Relaxed surfaces of Ti4Sc7N12 (P1)

Miller indices refer to the conventional cell with roughly a = 6.2 Å, b = 5.4 Å, c = 8.2 Å, alpha = 109.6°, beta = 100.9°, gamma = 90.0°. A slab's termination, or an adsorbate's site, needn't be the most stable one. Unless it was free, the lattice is the bulk crystal's, which may come from another functional.

A (021) slab (60 N, 35 Sc and 20 Ti atoms), relaxed in r2SCAN with the first 23 atoms held:
115
Lattice="6.2112 0 0 3.0901 18.6646 0 0 0 23.9321" pbc="T T F"
N 3.178 15.615 11.829
Sc 1.54 1.508 11.889
Sc 4.692 1.517 11.873
N 3.079 3.11 11.866
N 6.239 3.073 11.858
Ti 1.568 4.683 11.905
Sc 4.665 4.696 11.892
N 2.943 6.067 11.904
Sc 1.52 7.743 11.928
N 3.017 9.511 11.923
N 6.27 9.484 11.862
Ti 4.694 10.793 11.912
Ti 7.778 10.863 11.911
N 3.092 12.407 11.899
Sc 4.634 14.001 11.948
Sc 7.773 14.008 11.938
N 6.172 15.55 11.903
Ti 4.563 17.056 11.923
Sc 7.786 17.095 11.925
N 6.185 18.635 11.947
N 6.336 6.075 11.992
N 6.196 12.376 11.964
N 3.165 18.559 12.103
N 0.092 0.123 7.346
N 6.22 6.228 7.518
Sc 4.649 7.874 7.471
N 2.875 9.161 7.528
Sc 7.736 10.811 7.521
N 3.079 15.598 7.54
N 3.048 0.073 7.589
Sc 4.657 1.554 7.597
N 3.072 3.104 7.628
Sc 1.546 4.675 7.589
Sc 4.646 4.702 7.552
N 3.06 6.235 7.554
N 3.031 12.762 7.569
N 6.269 12.755 7.558
N 6.181 15.568 7.633
Sc 7.759 17.138 7.577
Sc 4.613 17.15 7.574
Ti 1.457 1.487 7.749
N 6.25 3.062 7.663
Ti 1.557 7.783 7.722
N 6.343 9.202 7.699
Ti 4.677 13.944 7.687
Ti 7.767 14.014 7.712
N 4.712 7.853 9.577
N 4.677 13.99 9.638
N 1.581 1.687 9.672
N 4.592 1.739 9.722
Ti 3.112 3.128 9.717
Ti 6.192 3.065 9.732
N 4.656 4.632 9.689
N 1.525 7.784 9.711
Sc 3.148 9.336 9.727
Ti 6.11 9.313 9.682
N 7.746 10.871 9.69
Sc 3.128 12.389 9.684
Sc 6.195 12.387 9.702
N 7.737 14.021 9.684
Sc 3.097 15.64 9.711
Ti 6.197 15.627 9.714
N 7.605 16.992 9.693
N 1.539 4.612 9.769
Sc 6.175 6.243 9.77
Sc 3.143 6.257 9.765
N 4.765 16.993 9.78
Sc 6.184 18.649 9.756
N 4.714 10.805 9.912
N 4.744 4.698 14.014
Sc 3.14 9.29 14.046
Sc 6.182 9.269 14.04
N 1.57 1.465 14.142
N 4.664 1.484 14.135
Sc 3.153 3.11 14.141
Sc 6.196 3.085 14.143
Ti 6.159 6.098 14.148
Sc 3.153 6.162 14.116
N 1.554 7.73 14.13
N 4.677 10.836 14.077
N 7.729 10.862 14.077
Sc 3.092 12.442 14.09
Ti 6.233 12.42 14.125
N 7.611 13.818 14.113
Sc 6.198 15.53 14.091
N 4.718 17.227 14.056
N 7.691 17.238 14.138
Ti 3.107 18.53 14.111
Ti 6.233 18.622 14.117
N 1.526 4.652 14.156
N 4.743 13.855 14.175
N 4.711 7.665 14.304
Ti 1.575 1.522 16.109
Ti 1.589 7.726 16.106
Ti 4.565 14.019 16.109
N 6.302 6.388 16.165
Ti 4.697 7.64 16.178
N 6.188 12.394 16.207
N 6.163 15.45 16.249
Sc 4.636 17.025 16.228
Sc 7.792 17.031 16.228
N 3.119 18.569 16.191
N 6.201 18.602 16.202
Sc 4.671 1.563 16.311
N 2.943 2.872 16.259
N 6.401 2.852 16.278
Sc 1.546 4.566 16.336
N 3.011 6.448 16.295
N 6.198 9.243 16.295
N 3.086 9.274 16.265
Sc 4.656 10.83 16.275
Sc 7.752 10.8 16.256
N 3.161 12.447 16.274
Sc 7.762 13.955 16.26
N 3.199 15.395 16.484

A (2-12) slab (60 N, 35 Sc and 20 Ti atoms), relaxed in r2SCAN with the first 23 atoms held:
115
Lattice="11.1471 0 0 4.2183 10.3648 0 0 0 24.062" pbc="T T F"
N 9.428 2.652 11.844
N 3.355 6.037 11.894
N 6.047 7.943 11.929
Sc 9.066 0.415 12.04
N 6.899 0.872 12.018
Ti 4.751 1.287 11.972
N 2.655 1.666 12.048
Sc 11.586 2.13 12.04
N 5.214 3.239 12.008
Sc 3.064 3.882 12.005
N 11.965 4.273 12.003
Ti 9.862 4.645 12.032
N 7.898 5.013 12.018
Sc 12.424 6.486 11.969
N 10.278 6.881 12.026
Sc 8.101 7.29 12
Sc 3.861 8.159 11.982
Sc 10.733 9.048 11.976
N 8.52 9.518 12.016
Ti 6.409 9.891 11.999
N 4.301 10.336 12.025
Ti 7.335 3.032 12.093
N 12.849 8.632 12.218
N 12.804 8.688 7.485
N 2.431 1.73 7.642
Sc 11.535 2.114 7.6
Sc 7.227 2.926 7.608
Sc 3.081 3.804 7.597
N 7.689 5.255 7.631
N 8.599 9.203 7.64
Sc 6.506 9.969 7.585
N 15.324 10.32 7.63
N 7.096 0.666 7.677
N 9.396 2.596 7.7
N 5.229 3.727 7.65
N 12.002 4.329 7.719
Sc 9.82 4.771 7.651
N 3.488 6.051 7.695
Sc 12.45 6.535 7.691
N 10.269 6.945 7.67
N 6.066 7.726 7.696
Sc 3.845 8.183 7.662
Ti 8.971 0.225 7.819
Ti 5.585 5.606 7.778
Ti 8.114 7.336 7.819
Ti 10.68 9.069 7.806
Sc 2.613 1.712 9.745
Ti 12.024 4.297 9.734
N 5.553 5.678 9.686
N 10.613 9.064 9.72
N 9.076 0.559 9.765
Sc 6.886 0.839 9.807
N 11.538 2.197 9.79
Ti 9.45 2.573 9.759
N 7.334 2.994 9.79
Sc 5.175 3.441 9.838
N 2.993 3.909 9.784
N 9.905 4.686 9.818
N 12.476 6.267 9.788
Sc 10.341 6.888 9.837
N 8.09 7.308 9.785
N 4.006 8.064 9.799
Sc 8.537 9.544 9.791
N 6.396 9.883 9.79
Sc 4.227 10.308 9.804
Sc 7.696 5.128 9.88
Ti 3.421 6.063 9.863
Ti 5.97 7.738 9.858
N 4.742 1.294 10.041
N 6.382 9.984 14.024
N 7.248 3.006 14.126
Sc 3.473 6.039 14.141
N 9.09 0.223 14.231
Sc 6.965 0.873 14.201
N 4.704 1.244 14.24
N 11.764 1.999 14.245
Sc 5.182 3.427 14.156
N 3.025 3.856 14.236
Sc 11.963 4.239 14.198
N 9.927 4.89 14.164
Sc 7.752 5.1 14.16
N 12.405 6.484 14.228
Ti 10.335 6.834 14.179
Sc 6.002 7.776 14.201
Ti 12.916 8.638 14.187
Sc 8.523 9.499 14.214
Ti 0.06 0.026 14.326
Ti 2.589 1.604 14.272
N 8.169 7.316 14.258
N 3.853 8.214 14.252
N 10.754 8.989 14.251
N 5.589 5.596 14.377
N 2.686 1.928 16.237
Ti 3.053 3.856 16.201
Ti 8.122 7.35 16.227
Ti 10.711 8.982 16.197
N 15.313 10.357 16.218
Ti 5.61 5.577 16.252
N 10.289 6.92 16.286
Sc 9.03 0.439 16.387
N 6.872 0.767 16.367
Sc 4.714 1.205 16.407
Sc 11.618 2.096 16.41
Sc 7.37 2.992 16.373
N 5.121 3.477 16.409
N 12.126 4.277 16.373
Sc 9.863 4.671 16.37
N 7.73 5.185 16.368
N 3.517 5.97 16.374
Sc 12.481 6.449 16.371
N 6.102 7.499 16.367
Sc 3.975 8.209 16.411
N 12.826 8.587 16.379
N 8.791 9.277 16.362
N 9.467 2.589 16.707

A (21-3) slab (60 N, 35 Sc and 20 Ti atoms), relaxed in r2SCAN with the first 23 atoms held:
115
Lattice="9.282 0 0 -0.0416 12.4374 0 0 0 24.073" pbc="T T F"
N 7.805 10.897 11.847
Sc 3.165 0.087 12.02
Sc 6.22 0.098 12.036
N 7.786 1.656 12.044
Sc 3.141 3.131 12.018
Ti 6.169 3.241 12.011
N 4.691 4.589 12.048
N 7.844 4.576 11.971
N 1.537 4.7 12.015
Sc 3.158 6.278 12.038
N 4.505 7.98 12.029
Ti 3.127 9.362 12.032
N 4.635 10.947 12.015
Sc 0.022 0.031 12.083
N 1.564 1.622 12.054
Ti 0.04 3.166 12.064
Sc -0.015 6.289 12.056
N 1.573 7.903 12.074
Ti -0.004 9.41 12.129
Sc 6.229 9.383 12.067
N 1.521 10.905 12.079
N 4.736 1.677 12.226
N 7.881 7.981 12.157
N 4.77 1.509 7.439
Sc 3.139 0 7.633
N 7.69 7.782 7.628
Sc 0.057 9.386 7.62
Sc 6.115 9.364 7.647
N 1.303 11.125 7.636
N 7.751 1.545 7.719
N 1.544 1.581 7.685
Sc 0.015 3.118 7.692
Sc 6.189 3.121 7.718
Sc 3.161 3.156 7.695
N 4.703 4.725 7.677
N 7.733 4.689 7.711
Sc -0.015 6.232 7.666
N 1.576 7.629 7.69
N 4.738 7.571 7.698
N 7.718 10.999 7.722
Ti 9.265 0 7.836
N 1.61 4.727 7.751
Ti 6.159 6.225 7.793
Ti 3.075 6.394 7.814
Ti 6.149 0.127 7.879
N 4.784 11.089 7.853
N 6.266 6.214 9.684
N 9.278 0.013 9.794
Sc 1.655 1.595 9.833
N 2.975 3.303 9.809
Ti 1.559 4.677 9.828
N 3.082 6.277 9.793
Sc 1.564 7.867 9.831
N -0.03 9.388 9.796
N 6.209 9.418 9.805
Sc 1.568 10.883 9.804
Ti 4.572 10.995 9.787
N 3.096 12.353 9.815
N 6.243 12.37 9.813
Sc 7.714 1.635 9.896
N 0.037 3.225 9.855
N 6.335 3.292 9.945
Sc 4.689 4.687 9.895
Ti 7.746 4.723 9.916
N -0.01 6.215 9.854
Sc 7.733 7.799 9.876
Sc 4.648 7.876 9.856
Ti 7.719 10.875 9.855
N 3.149 9.44 10.042
N 0.103 3.143 14.041
Sc 4.718 4.739 14.196
Sc 7.775 4.761 14.239
Sc 4.706 7.835 14.18
Ti 1.576 7.856 14.247
Ti 7.76 7.935 14.226
N 0.088 9.272 14.204
N 3.079 9.363 14.227
Sc 1.512 10.947 14.233
Sc 4.743 10.95 14.232
N 3.142 0.128 14.293
N 0.141 0.202 14.33
N 6.086 0.228 14.256
Ti 4.746 1.644 14.265
Sc 7.793 1.629 14.267
Ti 1.557 1.681 14.342
N 3.11 3.145 14.309
N 6.218 3.177 14.278
Sc 1.558 4.704 14.279
N 0.045 6.345 14.271
N 3.122 6.313 14.27
N 6.237 9.295 14.26
N 6.275 6.343 14.397
Ti 3.1 0.067 16.243
Ti 9.2 0.114 16.289
N 1.727 1.465 16.271
Ti 3.165 6.291 16.252
Ti 6.222 6.311 16.29
N 1.622 7.846 16.323
N 7.765 7.882 16.34
Sc 6.238 0.061 16.427
N 7.808 1.452 16.398
N 4.646 1.622 16.405
N 4.702 4.856 16.422
N 1.807 4.967 16.433
N 7.597 4.951 16.421
Sc 0.052 6.253 16.447
Sc 3.143 9.393 16.409
Sc 6.277 9.431 16.395
Sc 0.011 9.48 16.372
N 1.632 11.037 16.404
N 4.636 10.982 16.393
Sc 3.093 3.205 16.454
Sc 6.34 3.235 16.463
N 4.685 7.819 16.459
N 7.873 11.039 16.66

A (011) slab (36 N, 21 Sc and 12 Ti atoms), relaxed in r2SCAN with the first 26 atoms held:
69
Lattice="6.2112 0 0 -1.5681 11.1267 0 0 0 25.6397" pbc="T T F"
Sc 1.505 11.112 10.844
N 1.612 1.705 11.123
N 4.57 1.719 11.188
Ti 0.036 2.979 11.429
Ti 3.12 3.047 11.442
N 4.645 4.564 11.734
N 1.538 4.52 11.792
Sc -0.024 6.116 12.096
Sc 3.115 6.126 12.087
N 4.731 7.723 12.296
N 1.514 7.645 12.356
Ti -0.095 9.117 12.673
Sc 3.128 9.155 12.682
N 1.527 10.661 13.006
N 4.718 10.556 13.145
Sc 4.692 1.065 13.239
Sc 1.54 1.052 13.252
N 0.028 2.593 13.53
N 3.079 2.628 13.544
Ti 1.568 4.163 13.893
Sc 4.665 4.178 13.883
N 2.943 5.519 14.164
N 0.125 5.51 14.251
Sc 1.52 7.158 14.517
N 0.059 8.878 14.795
N 3.017 8.892 14.86
N 1.548 5.94 7.575
N 4.65 5.934 7.622
Ti 0.008 6.989 7.917
Ti 3.101 6.991 7.907
N 4.628 8.648 8.119
N 1.527 8.595 8.226
Sc -0.055 10.081 8.432
Sc 3.098 10.063 8.442
N 0.099 0.621 8.541
N 3.038 0.524 8.773
Sc 4.662 1.935 9.046
Ti 1.472 1.839 9.165
N 3.078 3.412 9.426
Sc 1.559 4.948 9.428
N 0.05 3.365 9.458
Sc 4.65 4.975 9.468
N 0.024 6.577 9.867
N 3.068 6.584 9.873
Ti 1.539 8.15 10.21
Sc 4.646 8.155 10.222
N 2.942 9.505 10.499
N 0.099 9.49 10.594
Ti 4.649 10.148 15.071
Ti 1.563 10.237 15.057
N 1.563 0.565 15.448
N 4.66 0.612 15.462
Sc -0.026 2.202 15.781
Sc 3.155 2.209 15.78
N 4.722 3.812 16.003
Ti -0.097 5.32 16.205
N 1.529 3.714 16.281
Sc 3.143 5.29 16.296
N 1.52 6.723 16.615
N 4.756 6.606 16.842
Sc -0.025 8.234 16.864
Sc 3.118 8.277 16.875
N 1.519 9.797 17.207
N 4.682 9.777 17.176
Ti 1.569 0.088 17.325
Sc 4.66 0.201 17.578
N 0.175 1.459 17.866
N 2.935 1.487 17.857
Sc 1.535 2.809 18.244
